Relaxed point defects in NaMg4Al5BeZn5Li4Te20 (I-4)

Each is one defect in a periodic cell, named by the atoms that it adds and removes. Nearby atoms may have rearranged, and its site needn't be the most stable one. Unless it was free, the lattice is the bulk crystal's, which may come from another functional.

Be in place of one Te atom (Al10Be3Li8Mg8Na2Te39Zn10, charge +3, atomic moments summing to 0.4 μB), relaxed in r2SCAN:
80
Lattice="0 0 12.1337 14.1511 0 0 0 14.1511 0" pbc="T T T"
Li 11.388 1.392 0.018
Mg 2.924 5.611 0.05
Mg 11.365 8.548 0.066
Te 10.72 3.598 1.441
Te 2.469 0.726 1.528
Te 6.408 2.083 1.5
Te 0.606 5.008 1.545
Te 9.111 7.84 1.538
Te 3.473 10.552 1.463
Te 7.921 12.047 1.457
Te 5.179 6.287 1.553
Te 13.647 9.014 1.604
Te 11.87 13.416 1.556
Li 1.462 2.787 2.917
Zn 2.917 12.717 2.865
Zn 11.305 1.451 2.985
Be 0.044 7.009 2.958
Li 4.316 8.467 3.037
Li 12.962 11.259 3.037
Zn 7.164 14.098 2.957
Zn 5.742 4.193 3.076
Li 9.907 5.722 3.077
Zn 8.602 9.959 3.081
Te 2.031 7.583 4.337
Te 13.443 2.013 4.407
Te 12.222 6.461 4.362
Te 6.434 9.5 4.405
Te 5.06 13.367 4.443
Te 9.247 0.659 4.495
Te 3.513 3.654 4.501
Te 7.89 4.601 4.51
Te 10.77 10.477 4.529
Te 0.933 12.188 4.558
Al 13.078 13.721 5.285
Mg 4.891 1.645 5.692
Mg 12.687 4.204 5.933
Na 7.09 7.073 5.929
Mg 1.539 9.845 5.927
Al 2.845 5.729 6.006
Al 11.457 8.393 5.992
Al 5.831 11.368 6.045
Al 8.554 2.673 6.058
Mg 10.054 12.636 6.152
Te 0.728 5.037 7.536
Te 9.511 7.705 7.52
Te 13.454 9.23 7.549
Te 3.752 10.594 7.471
Te 10.601 3.368 7.632
Te 4.753 6.332 7.578
Te 6.648 1.994 7.747
Te 7.757 12.121 7.69
Te 12.179 13.571 7.832
Be 11.336 1.439 8.989
Li 5.695 4.278 9.003
Zn 9.997 5.658 9.011
Zn 4.27 8.464 8.977
Li 8.537 9.792 8.996
Be 7.188 14.102 8.991
Zn 0.045 7.179 9.071
Zn 12.787 11.264 9.199
Li 3.075 12.452 9.26
Zn 1.327 3.391 9.427
Te 9.318 0.639 10.387
Te 13.309 2.297 10.425
Te 7.853 5.135 10.482
Te 12.091 6.361 10.523
Te 2.171 7.786 10.541
Te 6.362 9.041 10.512
Te 0.813 11.721 10.503
Te 5.26 13.584 10.451
Te 3.611 3.372 10.574
Te 10.622 10.696 10.567
Mg 8.5 2.928 11.981
Mg 5.677 11.266 12.04
Al 4.389 1.304 12.089
Al 12.779 4.364 12.082
Al 7.131 7.098 12.103
Al 1.421 9.797 12.117
Al 9.962 12.721 12.068
Na 0.17 14.067 12.084

Be in place of one Te atom (Al10Be3Li8Mg8Na2Te39Zn10, charge -1, atomic moments summing to 0.4 μB), relaxed in r2SCAN:
80
Lattice="0 0 12.1337 14.1511 0 0 0 14.1511 0" pbc="T T T"
Mg 2.864 5.574 0.014
Al 7.071 7.043 0.033
Al 1.361 9.856 0.006
Al 12.871 4.318 0.07
Mg 11.312 8.648 0.168
Te 2.333 0.727 1.537
Te 6.303 2.071 1.517
Te 10.787 3.529 1.508
Te 3.419 10.614 1.489
Te 7.819 12.08 1.535
Te 11.776 13.366 1.542
Te 5.043 6.342 1.568
Te 9.04 7.868 1.603
Te 0.682 5.033 1.676
Te 13.637 9.086 1.694
Zn 11.255 1.339 2.978
Li 9.902 5.646 3.033
Be 0.086 7.047 3.002
Zn 2.856 12.771 2.967
Zn 7.092 0.03 3.07
Li 1.37 2.773 3.104
Zn 5.597 4.19 3.051
Li 4.244 8.518 3.059
Zn 8.467 9.971 3.123
Li 12.703 11.3 3.09
Te 7.753 4.641 4.346
Te 12.252 6.434 4.299
Te 2.017 7.662 4.438
Te 6.332 9.479 4.521
Te 0.749 12.19 4.528
Te 4.962 13.439 4.538
Te 9.175 0.757 4.567
Te 13.298 2.003 4.586
Te 3.483 3.66 4.59
Te 10.607 10.4 4.658
Na 7.078 7.008 5.978
Al 11.401 8.233 5.996
Mg 1.444 9.915 6.022
Al 14.108 0.011 6.104
Mg 12.453 4.255 6.135
Al 2.757 5.723 6.076
Al 5.723 11.413 6.1
Mg 4.277 1.509 6.19
Al 8.648 2.963 6.152
Mg 9.917 12.683 6.156
Be 10.101 4.405 7.341
Te 9.666 7.01 7.476
Te 1.965 0.783 7.636
Te 0.689 5.001 7.6
Te 13.349 9.166 7.601
Te 3.663 10.636 7.576
Te 6.58 1.972 7.679
Te 4.709 6.314 7.65
Te 12.118 13.506 7.699
Te 7.667 12.087 7.751
Li 10.982 2.29 8.77
Li 8.572 9.52 8.903
Zn 4.245 8.472 9.023
Be 7.102 0.005 9.082
Li 5.768 4.201 9.102
Zn 0.013 7.097 9.114
Zn 12.693 11.328 9.149
Li 2.818 12.751 9.11
Zn 1.353 2.892 9.163
Zn 10.475 4.925 9.429
Te 9.102 0.62 10.424
Te 13.293 2.454 10.461
Te 0.71 11.757 10.531
Te 5.095 13.564 10.458
Te 3.564 3.38 10.583
Te 7.909 5.113 10.636
Te 2.129 7.827 10.586
Te 6.359 9.029 10.551
Te 10.531 10.708 10.578
Te 12.17 6.448 10.785
Na 14.093 0.063 12.01
Mg 5.627 11.307 12.036
Al 4.289 1.325 12.094
Mg 8.548 2.839 12.084
Al 9.836 12.821 12.058

Be in place of one Te atom (Al10Be3Li8Mg8Na2Te39Zn10, charge -3, atomic moments summing to 0.4 μB), relaxed in r2SCAN:
80
Lattice="0 0 12.1337 14.1511 0 0 0 14.1511 0" pbc="T T T"
Al 1.336 9.796 0.044
Al 12.789 4.347 0.052
Mg 2.826 5.555 0.092
Na 14.086 14.055 0.055
Al 9.677 13.525 0.195
Te 3.453 10.557 1.447
Te 2.414 0.719 1.507
Te 6.409 2.086 1.504
Te 10.78 3.464 1.495
Te 5.082 6.341 1.529
Te 9.056 7.848 1.529
Te 7.791 11.948 1.62
Te 0.564 5.07 1.708
Te 13.541 9.018 1.679
Te 11.84 13.328 1.78
Zn 2.895 12.715 2.889
Li 1.282 2.761 3.044
Zn 5.699 4.226 3.039
Li 9.91 5.635 2.961
Zn 7.073 14.083 2.989
Zn 11.381 1.347 3.059
Be 14.068 7.014 3.125
Li 4.24 8.472 3.088
Li 12.742 11.225 3.135
Zn 8.382 9.865 3.152
Te 7.802 4.752 4.408
Te 9.124 0.75 4.466
Te 3.43 3.728 4.45
Te 1.925 7.671 4.453
Te 0.808 12.178 4.482
Te 4.944 13.352 4.485
Te 12.089 6.379 4.562
Te 10.586 10.395 4.603
Te 13.305 2.101 4.727
Te 6.32 9.314 4.655
Mg 4.045 1.462 5.948
Mg 9.905 12.715 6.038
Al 14.149 0 6.051
Al 8.548 2.869 6.09
Al 2.656 5.692 6.062
Al 11.33 8.369 6.124
Mg 1.457 9.945 6.063
Al 5.723 11.365 6.089
Na 7.185 6.941 6.295
Mg 11.964 4.103 6.529
Te 6.254 2.101 7.377
Te 0.598 4.944 7.596
Te 4.603 6.294 7.646
Te 13.404 9.167 7.649
Te 3.671 10.659 7.622
Te 12.208 13.29 7.561
Te 1.959 0.752 7.659
Te 7.654 12.24 7.657
Be 9.944 3.242 7.853
Te 9.565 7.731 7.852
Be 7.161 0.318 8.714
Li 11.862 1.591 8.722
Zn 10.213 5.256 8.847
Zn 4.216 8.457 9.039
Li 5.818 4.229 9.081
Zn 14.123 7.032 9.142
Li 8.619 9.993 9.12
Zn 1.447 2.942 9.164
Li 2.964 12.804 9.213
Zn 12.681 11.26 9.262
Te 9.301 1.412 9.381
Te 5.343 13.684 10.437
Te 6.352 9.026 10.518
Te 3.637 3.426 10.607
Te 2.1 7.775 10.612
Te 0.773 11.72 10.555
Te 13.539 2.4 10.656
Te 7.968 4.988 10.652
Te 12.044 6.381 10.668
Te 10.541 11.084 10.752
Mg 8.785 2.329 11.942
Mg 5.697 11.331 12.016
Al 4.393 1.364 12.092
Al 7.119 6.985 12.068
Mg 11.238 8.747 12.119

Be in place of one Na atom (Al10Be3Li8Mg8NaTe40Zn10, charge +1), relaxed in r2SCAN:
80
Lattice="0 0 12.1337 14.1511 0 0 0 14.1511 0" pbc="T T T"
Mg 2.816 5.674 0.043
Mg 11.337 8.467 0.043
Al 12.828 4.155 0.074
Al 1.328 9.986 0.073
Te 2.04 0.608 1.368
Te 12.114 13.536 1.367
Te 6.183 2.06 1.522
Te 10.714 3.528 1.511
Te 3.439 10.613 1.513
Te 7.97 12.087 1.525
Te 5.09 6.304 1.554
Te 9.061 7.839 1.555
Te 13.571 9.075 1.648
Te 0.584 5.068 1.651
Zn 11.36 1.39 2.931
Zn 2.793 12.753 2.93
Li 1.399 2.787 2.982
Be 0.002 7.072 3.032
Li 12.757 11.356 2.98
Zn 7.076 14.149 2.987
Zn 5.653 4.2 3.104
Li 9.915 5.676 3.059
Li 4.242 8.467 3.062
Zn 8.498 9.945 3.106
Te 12.174 6.534 4.431
Te 1.98 7.61 4.428
Te 9.215 0.694 4.453
Te 13.403 1.991 4.514
Te 7.816 4.652 4.475
Te 6.338 9.489 4.481
Te 0.75 12.155 4.513
Te 4.938 13.452 4.453
Te 3.487 3.649 4.554
Te 10.667 10.495 4.551
Al 8.471 2.723 6.048
Mg 12.659 4.256 5.997
Mg 1.495 9.888 5.996
Al 5.684 11.422 6.048
Mg 4.261 1.489 6.13
Al 2.728 5.68 6.079
Na 7.079 7.068 6.062
Al 11.425 8.465 6.079
Mg 9.894 12.654 6.128
Al 0.001 14.148 6.064
Te 1.995 0.748 7.615
Te 10.501 3.481 7.574
Te 4.659 6.336 7.648
Te 3.652 10.666 7.572
Te 12.157 13.397 7.615
Te 6.538 1.974 7.694
Te 0.698 4.931 7.673
Te 9.495 7.812 7.651
Te 13.456 9.212 7.671
Te 7.616 12.17 7.695
Zn 9.95 5.649 9.02
Zn 4.202 8.498 9.018
Li 11.366 1.392 9.146
Li 5.685 4.238 9.062
Zn 0.001 7.072 9.133
Li 8.472 9.91 9.066
Li 2.795 12.752 9.147
Be 7.079 14.148 9.092
Zn 1.397 2.789 9.198
Zn 12.759 11.356 9.198
Te 9.082 0.577 10.475
Te 5.076 13.568 10.478
Te 3.538 3.435 10.612
Te 7.844 5.088 10.572
Te 12.092 6.177 10.601
Te 2.064 7.964 10.601
Te 6.308 9.056 10.569
Te 10.618 10.711 10.615
Te 13.544 2.035 10.761
Te 0.616 12.106 10.757
Al 4.16 1.323 12.053
Mg 8.474 2.811 12.08
Al 7.076 7.073 12.13
Mg 5.681 11.332 12.083
Al 9.994 12.823 12.054
Be 0.005 14.145 12.129

Al in place of one Te atom (Al11Be2Li8Mg8Na2Te39Zn10, charge +3), relaxed in r2SCAN:
80
Lattice="0 0 12.1337 14.1511 0 0 0 14.1511 0" pbc="T T T"
Al 4.245 1.37 0.032
Mg 8.576 2.887 0.006
Mg 2.853 5.578 0.091
Mg 11.298 8.546 0.079
Al 9.767 12.76 0.125
Na 13.982 14.011 0.145
Te 6.315 2.109 1.538
Te 10.767 3.67 1.527
Te 3.357 10.531 1.518
Te 2.283 0.76 1.558
Te 5.107 6.299 1.589
Te 9.036 7.796 1.55
Te 13.61 8.955 1.592
Te 7.729 12 1.594
Te 0.595 5.048 1.659
Te 11.611 13.347 1.941
Zn 11.792 1.639 2.676
Zn 2.647 12.699 2.798
Zn 6.882 14.115 2.947
Li 1.407 2.843 3.045
Be 0.028 7.024 3.037
Li 12.857 11.065 3.002
Zn 5.654 4.202 3.118
Li 4.239 8.45 3.089
Zn 8.456 9.872 3.094
Li 9.904 5.717 3.16
Te 12.198 6.46 4.427
Te 1.984 7.633 4.428
Te 7.814 4.599 4.519
Te 6.336 9.471 4.519
Te 10.667 10.289 4.481
Te 0.724 12.144 4.538
Te 4.78 13.451 4.469
Te 13.446 1.995 4.623
Te 3.494 3.699 4.558
Te 8.842 0.465 4.807
Mg 11.095 12.915 4.969
Na 7.123 7.061 6.027
Mg 1.53 9.881 6.022
Al 5.632 11.383 6.043
Mg 4.03 1.51 6.094
Mg 12.658 4.275 6.068
Al 2.736 5.728 6.077
Al 11.466 8.361 6.085
Al 8.486 2.784 6.156
Al 0.073 14.117 6.16
Al 7.072 13.487 6.47
Te 12.139 13.322 7.523
Te 4.723 6.343 7.577
Te 9.486 7.787 7.619
Te 13.462 9.163 7.627
Te 3.696 10.667 7.631
Te 1.979 0.758 7.745
Te 6.489 1.74 7.724
Te 10.49 3.468 7.653
Te 0.732 4.943 7.654
Zn 4.22 8.432 9.008
Li 11.421 1.355 9.058
Zn 9.96 5.689 9.056
Zn 0.025 7.059 9.109
Zn 12.783 11.26 9.141
Li 5.591 4.372 9.158
Li 8.615 9.723 9.245
Li 2.809 12.729 9.163
Zn 1.345 2.875 9.262
Be 6.99 0.427 9.734
Te 6.315 9.03 10.547
Te 9.18 0.587 10.584
Te 3.566 3.383 10.631
Te 7.846 5.056 10.558
Te 12.061 6.351 10.584
Te 2.137 7.769 10.568
Te 0.721 11.774 10.589
Te 5.063 13.54 10.588
Te 13.398 2.305 10.664
Te 10.618 10.829 10.694
Al 12.838 4.347 12.129
Al 7.062 7.04 12.127
Al 1.347 9.781 12.098
Mg 5.555 11.201 12.109

Al in place of one Te atom (Al11Be2Li8Mg8Na2Te39Zn10, charge -3), relaxed in r2SCAN:
80
Lattice="0 0 12.1337 14.1511 0 0 0 14.1511 0" pbc="T T T"
Al 12.8 4.368 0.013
Al 7.001 7.025 0.002
Mg 11.306 8.465 0.041
Al 1.316 9.818 0.011
Mg 2.82 5.586 0.091
Na 0.065 14.048 0.184
Te 6.427 2.163 1.454
Te 10.732 3.574 1.462
Te 3.365 10.589 1.514
Te 11.684 13.42 1.526
Te 2.469 0.798 1.614
Te 5.022 6.338 1.625
Te 9.008 7.853 1.557
Te 7.727 11.993 1.554
Te 0.564 5.123 1.691
Te 13.552 9.07 1.662
Zn 7.114 0.043 2.981
Zn 11.191 1.39 2.975
Li 9.878 5.677 3.043
Li 12.718 11.363 2.969
Zn 2.886 12.776 2.978
Li 1.355 2.852 3.061
Zn 5.714 4.215 3.13
Be 14.124 7.09 3.077
Li 4.233 8.506 3.1
Zn 8.452 9.915 3.127
Te 12.152 6.496 4.436
Te 1.978 7.656 4.447
Te 9.105 0.786 4.511
Te 13.316 2.01 4.483
Te 7.827 4.69 4.512
Te 10.635 10.536 4.523
Te 0.748 12.203 4.486
Te 4.985 13.431 4.515
Te 3.5 3.677 4.57
Te 6.344 9.408 4.573
Al 14.081 0.054 6.037
Al 11.38 8.463 5.991
Mg 1.476 9.941 5.991
Al 2.724 5.702 6.094
Al 5.726 11.402 6.076
Mg 9.87 12.757 6.074
Mg 4.224 1.494 6.175
Mg 12.122 4.118 6.25
Na 7.171 7.017 6.179
Al 8.764 2.973 6.327
Te 0.643 4.943 7.542
Te 1.915 0.788 7.618
Te 4.676 6.343 7.645
Te 13.447 9.143 7.577
Te 3.658 10.67 7.574
Te 12.152 13.335 7.621
Te 6.463 1.986 7.674
Te 9.549 7.904 7.667
Te 7.637 12.174 7.71
Al 10.519 3.026 8.078
Zn 10.017 5.34 8.186
Be 7.042 0.055 9.044
Zn 4.19 8.479 9.032
Li 5.77 4.238 9.1
Zn 14.109 6.994 9.113
Li 8.448 9.916 9.094
Zn 12.735 11.217 9.115
Li 2.794 12.787 9.112
Zn 1.387 2.946 9.15
Li 11.584 1.12 9.47
Te 9.066 0.5 10.458
Te 7.903 5.254 10.487
Te 5.068 13.602 10.477
Te 3.597 3.45 10.603
Te 12.021 6.31 10.558
Te 2.079 7.796 10.589
Te 6.264 9.079 10.58
Te 10.585 10.698 10.631
Te 0.707 11.755 10.557
Te 13.615 2.343 10.778
Mg 8.649 2.948 11.815
Mg 5.536 11.328 12.047
Al 4.364 1.413 12.104
Al 9.743 12.736 12.11

Al in place of one Te atom (Al11Be2Li8Mg8Na2Te39Zn10, charge +2, atomic moments summing to 0.4 μB), relaxed in r2SCAN:
80
Lattice="0 0 12.1337 14.1511 0 0 0 14.1511 0" pbc="T T T"
Mg 8.544 2.869 0.001
Mg 2.86 5.586 0.103
Mg 11.29 8.558 0.063
Al 9.736 12.8 0.098
Na 13.937 14.016 0.127
Te 2.286 0.725 1.478
Te 10.773 3.687 1.488
Te 3.361 10.534 1.501
Te 6.333 2.059 1.572
Te 5.115 6.309 1.602
Te 9.033 7.829 1.557
Te 13.603 8.96 1.586
Te 7.713 12.025 1.59
Te 0.591 5.049 1.655
Te 11.559 13.388 1.957
Zn 11.82 1.681 2.651
Zn 2.687 12.713 2.816
Li 1.445 2.81 2.995
Be 0.024 7.025 3.033
Li 12.814 11.081 2.977
Zn 5.663 4.183 3.108
Li 9.911 5.731 3.131
Li 4.261 8.483 3.1
Zn 8.425 9.908 3.099
Zn 6.874 14.083 3.076
Te 12.195 6.465 4.428
Te 1.986 7.635 4.415
Te 3.497 3.689 4.549
Te 7.865 4.517 4.461
Te 10.653 10.316 4.49
Te 0.691 12.155 4.499
Te 4.709 13.425 4.456
Te 13.466 2.009 4.605
Te 6.346 9.496 4.577
Mg 11.086 12.962 4.956
Te 8.703 0.295 5.075
Na 7.125 6.982 5.958
Mg 1.504 9.896 5.993
Mg 4.124 1.503 6.101
Mg 12.64 4.269 6.072
Al 2.744 5.722 6.064
Al 11.443 8.373 6.076
Al 5.628 11.477 6.05
Al 0.095 14.121 6.148
Al 8.405 2.73 6.193
Al 7.258 13.29 7.125
Te 12.161 13.348 7.518
Te 10.461 3.467 7.635
Te 0.735 4.939 7.647
Te 4.723 6.345 7.576
Te 9.459 7.781 7.602
Te 13.448 9.162 7.616
Te 3.66 10.66 7.601
Te 2.01 0.762 7.722
Te 6.401 1.97 7.792
Zn 9.942 5.679 9.043
Zn 4.213 8.456 8.985
Li 11.4 1.367 9.075
Zn 0.031 7.06 9.099
Zn 12.781 11.271 9.122
Li 5.601 4.359 9.169
Li 8.6 9.737 9.231
Li 2.835 12.726 9.174
Zn 1.388 2.868 9.256
Be 7.125 0.166 9.378
Te 6.302 9.049 10.547
Te 5.129 13.548 10.51
Te 9.175 0.62 10.576
Te 13.413 2.326 10.636
Te 7.846 5.08 10.583
Te 12.056 6.366 10.561
Te 2.136 7.768 10.566
Te 0.711 11.773 10.585
Te 3.575 3.393 10.664
Te 10.613 10.845 10.688
Al 4.298 1.33 12.132
Al 12.843 4.362 12.102
Al 7.061 7.066 12.131
Al 1.351 9.784 12.095
Mg 5.541 11.253 12.078

Al in place of one Te atom (Al11Be2Li8Mg8Na2Te39Zn10, charge -2, atomic moments summing to 0.3 μB), relaxed in r2SCAN:
80
Lattice="0 0 12.1337 14.1511 0 0 0 14.1511 0" pbc="T T T"
Al 12.773 4.374 0.029
Al 1.341 9.828 0.016
Mg 2.819 5.582 0.082
Al 7.014 7.058 0.054
Mg 11.296 8.576 0.112
Te 6.344 2.104 1.507
Te 10.733 3.568 1.514
Te 3.386 10.58 1.519
Te 7.776 12.017 1.516
Te 11.731 13.422 1.515
Te 2.388 0.737 1.56
Te 5.023 6.335 1.626
Te 9.026 7.829 1.605
Te 0.562 5.109 1.678
Te 13.585 9.093 1.683
Zn 11.216 1.37 2.976
Li 1.421 2.841 2.989
Li 12.724 11.364 3.004
Zn 2.855 12.755 2.969
Zn 7.082 14.144 2.997
Zn 5.671 4.208 3.125
Li 9.889 5.637 3.128
Be 14.14 7.096 3.069
Li 4.244 8.51 3.102
Zn 8.466 9.938 3.122
Te 13.419 1.919 4.391
Te 12.194 6.478 4.445
Te 2.001 7.65 4.439
Te 9.119 0.697 4.506
Te 7.797 4.583 4.497
Te 0.763 12.151 4.512
Te 4.963 13.409 4.511
Te 3.486 3.67 4.573
Te 6.352 9.43 4.552
Te 10.649 10.466 4.552
Al 14.106 0.004 6.036
Mg 1.492 9.903 6.018
Mg 4.181 1.463 6.144
Mg 12.609 4.088 6.08
Al 2.8 5.73 6.085
Na 7.248 7.002 6.065
Al 11.377 8.396 6.062
Al 5.719 11.391 6.088
Mg 9.882 12.67 6.094
Al 8.552 2.752 6.264
Te 1.908 0.773 7.635
Al 10.536 3.497 7.582
Te 0.757 5.002 7.593
Te 4.771 6.365 7.609
Te 13.436 9.163 7.607
Te 3.672 10.646 7.593
Te 12.147 13.354 7.616
Te 6.393 1.95 7.708
Te 9.529 7.839 7.724
Te 7.631 12.171 7.722
Zn 9.998 5.435 8.896
Zn 4.222 8.458 9.037
Be 7.023 0.027 9.077
Li 11.361 1.376 9.103
Li 5.705 4.237 9.092
Zn 14.113 7.05 9.133
Li 8.463 9.906 9.069
Li 2.797 12.759 9.106
Zn 1.371 2.922 9.164
Zn 12.74 11.256 9.155
Te 9.041 0.597 10.439
Te 5.057 13.562 10.483
Te 13.404 2.442 10.58
Te 3.558 3.41 10.62
Te 7.813 5.174 10.599
Te 12.029 6.402 10.643
Te 2.101 7.798 10.592
Te 6.297 9.058 10.593
Te 10.563 10.747 10.624
Te 0.721 11.767 10.572
Mg 8.561 2.902 12.006
Na 14.14 0.045 12.112
Al 4.318 1.354 12.106
Mg 5.557 11.305 12.061
Al 9.788 12.815 12.077

Al in place of one Na atom (Al11Be2Li8Mg8NaTe40Zn10, charge +1, atomic moments summing to 0.4 μB), relaxed in r2SCAN:
80
Lattice="0 0 12.1337 14.1511 0 0 0 14.1511 0" pbc="T T T"
Al 7.076 7.074 0
Al 12.765 4.391 0.061
Mg 2.843 5.572 0.08
Mg 11.311 8.57 0.079
Al 1.389 9.75 0.063
Te 2.142 0.621 1.421
Te 12.012 13.525 1.423
Te 6.228 2.063 1.533
Te 10.715 3.575 1.518
Te 3.44 10.569 1.518
Te 7.928 12.08 1.538
Te 5.101 6.297 1.569
Te 9.054 7.842 1.569
Te 0.568 5.096 1.671
Te 13.583 9.048 1.672
Zn 11.332 1.442 2.962
Li 1.376 2.811 2.982
Li 12.777 11.335 2.983
Zn 2.817 12.701 2.96
Zn 7.074 14.147 3.017
Zn 5.658 4.2 3.116
Li 9.902 5.686 3.074
Be 0.001 7.072 3.062
Li 4.258 8.459 3.072
Zn 8.497 9.939 3.118
Te 12.167 6.513 4.434
Te 1.989 7.632 4.428
Te 9.213 0.697 4.484
Te 13.402 1.985 4.521
Te 3.477 3.649 4.542
Te 7.815 4.648 4.483
Te 6.341 9.492 4.488
Te 10.678 10.495 4.542
Te 0.749 12.16 4.523
Te 4.937 13.441 4.483
Mg 12.647 4.245 6.004
Na 7.08 7.069 6.032
Mg 1.509 9.899 6.002
Mg 4.236 1.493 6.139
Al 8.453 2.731 6.069
Al 2.737 5.696 6.057
Al 11.419 8.45 6.061
Al 5.7 11.411 6.07
Mg 9.917 12.647 6.141
Al -0.001 14.149 6.082
Te 1.978 0.754 7.649
Te 10.484 3.496 7.587
Te 0.701 4.949 7.632
Te 4.684 6.319 7.614
Te 9.47 7.829 7.618
Te 13.456 9.198 7.634
Te 3.668 10.65 7.589
Te 6.518 1.975 7.705
Te 7.634 12.172 7.706
Te 12.173 13.392 7.651
Zn 9.936 5.685 9.007
Zn 4.218 8.46 9.004
Li 11.338 1.408 9.137
Li 5.687 4.244 9.067
Zn 0.004 7.072 9.109
Li 8.472 9.906 9.068
Li 2.816 12.738 9.139
Be 7.079 14.149 9.093
Zn 1.396 2.849 9.175
Zn 12.759 11.297 9.177
Te 9.07 0.599 10.481
Te 5.089 13.544 10.481
Te 3.557 3.391 10.61
Te 7.845 5.099 10.568
Te 12.033 6.376 10.583
Te 2.125 7.766 10.584
Te 6.31 9.048 10.562
Te 10.599 10.755 10.612
Te 13.425 2.378 10.679
Te 0.729 11.765 10.683
Al 0.002 14.148 11.893
Al 4.231 1.309 12.058
Mg 8.501 2.842 12.086
Mg 5.655 11.302 12.087
Al 9.925 12.835 12.061

Al in place of one Li atom (Al11Be2Li7Mg8Na2Te40Zn10, charge +2), relaxed in r2SCAN:
80
Lattice="0 0 12.1337 14.1511 0 0 0 14.1511 0" pbc="T T T"
Al 4.399 1.287 0.02
Al 12.807 4.329 0.007
Al 7.011 7.115 0.026
Al 1.34 9.842 0.03
Na 14.148 14.099 0.037
Mg 2.811 5.642 0.102
Mg 11.315 8.582 0.082
Te 2.412 0.77 1.537
Te 10.745 3.59 1.487
Te 9.033 7.813 1.537
Te 3.395 10.582 1.511
Te 7.793 12.045 1.538
Te 6.389 2.09 1.555
Te 5.074 6.3 1.582
Te 11.731 13.425 1.589
Te 0.571 5.078 1.658
Te 13.59 9.044 1.67
Zn 2.873 12.767 2.935
Zn 11.255 1.417 2.959
Li 1.374 2.813 3
Li 9.927 5.685 3.04
Li 12.755 11.327 3.004
Zn 5.689 4.19 3.096
Be 0.026 7.065 3.052
Li 4.25 8.5 3.055
Zn 8.469 9.939 3.094
Zn 7.086 14.12 3.058
Te 12.175 6.503 4.411
Te 2.036 7.628 4.447
Te 13.37 1.97 4.49
Te 3.505 3.65 4.524
Te 7.815 4.728 4.478
Te 6.329 9.484 4.489
Te 10.639 10.474 4.531
Te 0.786 12.177 4.485
Te 4.965 13.424 4.532
Te 9.156 0.744 4.558
Al 8.475 2.829 6.049
Mg 12.661 4.229 5.964
Al 2.737 5.649 6.029
Na 7.136 7.131 6.027
Al 11.397 8.436 6.031
Mg 1.486 9.918 5.991
Al 14.128 14.134 6.048
Mg 4.148 1.459 6.089
Al 5.719 11.392 6.091
Mg 9.932 12.652 6.131
Te 1.964 0.735 7.634
Te 10.496 3.486 7.594
Te 0.722 4.986 7.604
Te 9.465 7.856 7.64
Te 13.42 9.186 7.593
Te 3.69 10.566 7.577
Te 12.175 13.37 7.634
Te 6.451 2.081 7.738
Te 4.762 6.267 7.669
Te 7.627 12.242 7.705
Zn 9.989 5.695 8.925
Li 11.391 1.385 9.145
Zn 1.348 2.857 9.068
Al 5.633 4.236 9.113
Zn 14.101 7.101 9.093
Zn 4.191 8.477 9.131
Li 8.488 9.967 9.065
Li 2.818 12.687 9.105
Be 7.077 0.006 9.174
Zn 12.746 11.272 9.182
Te 9.088 0.571 10.462
Te 7.755 5.062 10.519
Te 5.082 13.563 10.466
Te 13.486 2.379 10.609
Te 3.61 3.402 10.605
Te 12.008 6.346 10.593
Te 2.072 7.789 10.59
Te 6.322 9.062 10.557
Te 10.576 10.752 10.632
Te 0.738 11.747 10.561
Mg 8.595 2.771 12.081
Mg 5.578 11.306 12.088
Al 9.83 12.792 12.125

Al in place of one Zn atom (Al11Be2Li8Mg8Na2Te40Zn9, charge +1), relaxed in r2SCAN:
80
Lattice="0 0 12.1337 14.1511 0 0 0 14.1511 0" pbc="T T T"
Al 12.802 4.322 0.013
Al 1.344 9.829 0.017
Mg 2.791 5.56 0.054
Mg 11.317 8.582 0.063
Te 6.35 2.102 1.541
Te 10.755 3.579 1.52
Te 3.4 10.562 1.512
Te 7.794 12.061 1.532
Te 2.384 0.731 1.577
Te 5.106 6.27 1.576
Te 9.055 7.863 1.575
Te 11.763 13.412 1.564
Te 0.565 5.083 1.668
Te 13.575 9.061 1.655
Zn 11.296 1.396 2.947
Li 1.388 2.813 2.995
Li 9.914 5.693 3.027
Be 14.137 7.078 3.031
Li 12.756 11.328 3.008
Zn 2.87 12.732 2.957
Al 5.684 4.18 3.081
Li 4.245 8.493 3.084
Zn 8.478 9.976 3.117
Zn 7.09 14.113 3.079
Te 12.154 6.505 4.413
Te 1.981 7.655 4.403
Te 9.19 0.723 4.529
Te 13.387 1.974 4.498
Te 3.536 3.671 4.534
Te 7.781 4.687 4.492
Te 6.338 9.479 4.492
Te 10.656 10.483 4.549
Te 0.772 12.175 4.5
Te 4.969 13.415 4.528
Mg 12.654 4.233 5.981
Al 11.401 8.435 6.047
Mg 1.497 9.927 6.003
Al 8.417 2.713 6.099
Al 2.752 5.768 6.055
Na 7.069 7.122 6.086
Al 5.726 11.389 6.099
Al 14.148 14.146 6.065
Mg 4.243 1.448 6.15
Mg 9.927 12.646 6.151
Te 1.974 0.779 7.626
Te 10.458 3.515 7.557
Te 0.727 4.971 7.585
Te 4.688 6.336 7.632
Te 9.47 7.82 7.629
Te 13.433 9.178 7.603
Te 3.677 10.648 7.591
Te 12.181 13.38 7.639
Te 6.49 1.991 7.729
Te 7.649 12.166 7.729
Zn 9.965 5.693 9.019
Zn 4.19 8.473 9.031
Be 7.077 0 9.106
Li 11.323 1.407 9.107
Li 5.674 4.258 9.082
Zn 0.001 7.077 9.096
Li 8.472 9.896 9.086
Li 2.822 12.755 9.123
Zn 1.383 2.876 9.162
Zn 12.753 11.272 9.176
Te 9.059 0.582 10.481
Te 5.09 13.586 10.49
Te 13.407 2.394 10.562
Te 3.566 3.406 10.607
Te 7.852 5.101 10.557
Te 12.053 6.355 10.596
Te 2.101 7.791 10.601
Te 6.291 9.038 10.584
Te 10.573 10.755 10.618
Te 0.741 11.751 10.561
Mg 8.615 2.859 12.042
Al 4.27 1.351 12.096
Al 7.124 7.078 12.12
Mg 5.573 11.309 12.071
Al 9.838 12.804 12.113
Na -0.001 14.145 12.12
